Relaxed crystal structures

Mg4HfN4 (R-3m), relaxed in r2SCAN:
{"group": "R-3m", "cell": {"a": 3.257, "c": 34.137}, "sites": [["Mg", "6c", 0, 0, 0.1376], ["Mg", "6c", 0, 0, 0.4095], ["Hf", "3a", 0, 0, 0], ["N", "6c", 0, 0, 0.2143], ["N", "6c", 0, 0, 0.2987]]}

Mg4HfN4 (C2/m), relaxed in r2SCAN:
{"group": "C2/m", "cell": {"a": 10.503, "b": 3.197, "c": 7.781, "beta": 122.81}, "sites": [["Hf", "2a", 0, 0, 0], ["Mg", "4i", 0.1318, 0.5, 0.381], ["Mg", "4i", 0.2012, 0, 0.8166], ["N", "4i", 0.0833, 0.5, 0.886], ["N", "4i", 0.2213, 0, 0.3014]]}

Mg4HfN4 (Pbam), relaxed in r2SCAN:
{"group": "Pbam", "cell": {"a": 11.997, "b": 5.415, "c": 3.456}, "sites": [["Hf", "2a", 0, 0, 0], ["Mg", "4g", 0.3086, 0.8187, 0], ["Mg", "4h", 0.4094, 0.1265, 0.5], ["N", "4h", 0.0751, 0.2309, 0.5], ["N", "4g", 0.8533, 0.2611, 0]]}

Mg4HfN4 (Pbcn), no spin, relaxed in r2SCAN:
{"group": "Pbcn", "cell": {"a": 5.525, "b": 13.75, "c": 5.945}, "sites": [["Hf", "4c", 0, 0.0828, 0.25], ["Mg", "8d", 0.8658, 0.296, 0.5559], ["Mg", "8d", 0.8336, 0.4341, 0.1021], ["N", "8d", 0.2434, 0.0605, 0.5585], ["N", "8d", 0.2532, 0.177, 0.1124]]}

Mg4HfN4 (P-1), relaxed in r2SCAN:
{"group": "P-1", "cell": {"a": 5.538, "b": 6.957, "c": 6.331, "alpha": 100.07, "beta": 69.84, "gamma": 103.08}, "sites": [["Hf", "2i", 0.7983, 0.6177, 0.4457], ["Mg", "2i", 0.0254, 0.015, 0.2851], ["Mg", "2i", 0.6513, 0.2394, 0.178], ["Mg", "2i", 0.2202, 0.4445, 0.0698], ["Mg", "2i", 0.3793, 0.8052, 0.3746], ["N", "2i", 0.8869, 0.265, 0.8477], ["N", "2i", 0.4856, 0.4824, 0.7428], ["N", "2i", 0.065, 0.6915, 0.6582], ["N", "2i", 0.6765, 0.8952, 0.5635]]}

Mg4HfN4 (P-3), relaxed in r2SCAN:
{"group": "P-3", "cell": {"a": 5.49, "c": 12.467}, "sites": [["Hf", "1a", 0, 0, 0], ["Hf", "2d", "1/3", "2/3", -0.0088], ["Mg", "6g", 0.3649, 0.3302, 0.5969], ["Mg", "6g", 0.3321, 0.0457, 0.7929], ["N", "2d", "1/3", "2/3", 0.5339], ["N", "2c", 0, 0, 0.678], ["N", "2d", "2/3", "1/3", 0.7006], ["N", "6g", 0.3282, 0.3358, 0.9024]]}

Mg4HfN4 (Pnnm), relaxed in r2SCAN:
{"group": "Pnnm", "cell": {"a": 5.347, "b": 12.55, "c": 3.298}, "sites": [["Hf", "2a", 0, 0, 0], ["Mg", "4g", 0.4045, 0.1, 0.5], ["Mg", "4g", 0.9377, 0.2009, 0.5], ["N", "4g", 0.7646, 0.0536, 0.5], ["N", "4g", 0.1957, 0.1662, 0]]}

Mg4HfN4 (C2/m), no spin, relaxed in r2SCAN:
{"group": "C2/m", "cell": {"a": 13.215, "b": 3.31, "c": 5.469, "beta": 98.49}, "sites": [["Hf", "2a", 0, 0, 0], ["Mg", "4i", 0.0959, 0.5, 0.6267], ["Mg", "4i", 0.1897, 0.5, 0.1152], ["N", "4i", 0.0543, 0.5, 0.2538], ["N", "4i", 0.1523, 0, 0.857]]}

Mg4HfN4 (P1), relaxed in r2SCAN:
{"group": "P1", "cell": {"a": 5.462, "b": 5.462, "c": 24.858, "alpha": 87.9, "beta": 94.2, "gamma": 120}, "sites": [["Hf", "1a", 0, 0, 0], ["Hf", "1a", 0.3335, 0.6667, 1.0004], ["Hf", "1a", 0.6682, 0.3334, 0.0048], ["N", "1a", 0.3519, 0.0058, 0.0507], ["N", "1a", 0.0111, 0.3294, 0.0507], ["N", "1a", 0.6876, 0.6652, 0.0507], ["Mg", "1a", 0.705, 0.9554, 0.1061], ["Mg", "1a", 0.0802, 0.7144, 0.1062], ["Mg", "1a", 0.321, 0.3305, 0.1062], ["N", "1a", 0.3842, 0.6668, 0.1525], ["N", "1a", 0.0546, 0.0001, 0.1638], ["Mg", "1a", 0.704, 0.6719, 0.2059], ["Mg", "1a", 0.3969, 0.9637, 0.2059], ["Mg", "1a", 0.1051, 0.3648, 0.2059], ["N", "1a", 0.7466, 0.3334, 0.2398], ["N", "1a", 0.4232, 0.6668, 0.2694], ["Mg", "1a", 0.4704, 0.3353, 0.3022], ["Mg", "1a", 0.7655, 0.0345, 0.3022], ["Mg", "1a", 0.0663, 0.6304, 0.3022], ["N", "1a", 0.1121, 0.0001, 0.3361], ["N", "1a", 0.7872, 0.3334, 0.3617], ["Mg", "1a", 0.4313, 0.0002, 0.3969], ["Mg", "1a", 0.1322, 0.2989, 0.3969], ["Mg", "1a", 0.8335, 0.7011, 0.3969], ["N", "1a", 0.4773, 0.6667, 0.4318], ["N", "1a", 0.1524, 0.0001, 0.4572], ["Mg", "1a", 0.1988, 0.6655, 0.4917], ["Mg", "1a", 0.4985, 0.3695, 0.4917], ["Mg", "1a", 0.7945, 0.9652, 0.4917], ["N", "1a", 0.8414, 0.3334, 0.5243], ["N", "1a", 0.5179, 0.6667, 0.5536], ["Mg", "1a", 0.1603, 0.3288, 0.588], ["Mg", "1a", 0.8673, 0.6356, 0.588], ["Mg", "1a", 0.5604, 0.0357, 0.588], ["N", "1a", 0.2097, 0, 0.629], ["N", "1a", 0.8806, 0.3334, 0.6416], ["Mg", "1a", 0.193, 0.6702, 0.6892], ["Mg", "1a", 0.5597, 0.2934, 0.6892], ["Mg", "1a", 0.9366, 0.0368, 0.6892], ["N", "1a", 0.2488, 0.0003, 0.7463], ["N", "1a", 0.5795, 0.6669, 0.7385], ["N", "1a", 0.9167, 0.3335, 0.7505], ["Hf", "1a", 0.5997, 0.0009, 0.7946], ["Hf", "1a", 0.2634, 0.3337, 0.7947], ["Hf", "1a", 0.9315, 0.6656, 0.7947], ["N", "1a", 0.9469, -0.0022, 0.8437], ["N", "1a", 0.2835, 0.6681, 0.8437], ["N", "1a", 0.6134, 0.3345, 0.8439], ["Mg", "1a", 0.3018, 0.0021, 0.8982], ["Mg", "1a", 0.6322, 0.6644, 0.8981], ["Mg", "1a", 0.964, 0.3339, 0.8984], ["N", "1a", 0.6496, -0.0013, 0.9523], ["N", "1a", 0.3167, 0.3346, 0.9523], ["N", "1a", 0.9859, 0.6671, 0.9523]]}

Mg4HfN4 (C2/c), relaxed in r2SCAN:
{"group": "C2/c", "cell": {"a": 5.53, "b": 15.499, "c": 5.541, "beta": 110.64}, "sites": [["Hf", "4d", 0.25, 0.25, 0.5], ["Mg", "8f", 0.3072, 0.0582, 0.4968], ["Mg", "8f", 0.2648, 0.157, 0.0231], ["N", "4e", 0, 0.1453, 0.25], ["N", "4e", 0, 0.243, 0.75], ["N", "4e", 0, 0.3441, 0.25], ["N", "4e", 0, 0.4541, 0.75]]}

Mg4HfN4 (Pnnm), relaxed in r2SCAN+rVV10:
{"group": "Pnnm", "cell": {"a": 5.339, "b": 12.525, "c": 3.291}, "sites": [["Hf", "2a", 0, 0, 0], ["Mg", "4g", 0.4046, 0.1002, 0.5], ["Mg", "4g", 0.9376, 0.201, 0.5], ["N", "4g", 0.7644, 0.0536, 0.5], ["N", "4g", 0.1954, 0.1663, 0]]}

Mg4HfN4 (Pnnm), relaxed in r2SCAN:
{"group": "Pnnm", "cell": {"a": 6.025, "b": 22.253, "c": 3.514}, "sites": [["Mg", "4g", 0.0009, 0.1549, 0], ["Mg", "4g", 0.3267, 0.0401, 0], ["Mg", "4g", 0.3374, 0.2572, 0], ["Mg", "4g", 0.3412, 0.4541, 0], ["Hf", "4g", 0.0047, 0.6539, 0], ["N", "2a", 0, 0, 0], ["N", "2c", 0, 0.5, 0], ["N", "4g", 0.0011, 0.745, 0], ["N", "4g", 0.3292, 0.3613, 0], ["N", "4g", 0.334, 0.1321, 0]]}

Mg4HfN4 (Pnnm), relaxed in r2SCAN+rVV10:
{"group": "Pnnm", "cell": {"a": 6.016, "b": 22.194, "c": 3.509}, "sites": [["Mg", "4g", 0.0009, 0.1549, 0], ["Mg", "4g", 0.3267, 0.0401, 0], ["Mg", "4g", 0.3373, 0.2572, 0], ["Mg", "4g", 0.3414, 0.4541, 0], ["Hf", "4g", 0.0047, 0.6538, 0], ["N", "2a", 0, 0, 0], ["N", "2c", 0, 0.5, 0], ["N", "4g", 0.0011, 0.7451, 0], ["N", "4g", 0.3294, 0.3612, 0], ["N", "4g", 0.3336, 0.1322, 0]]}
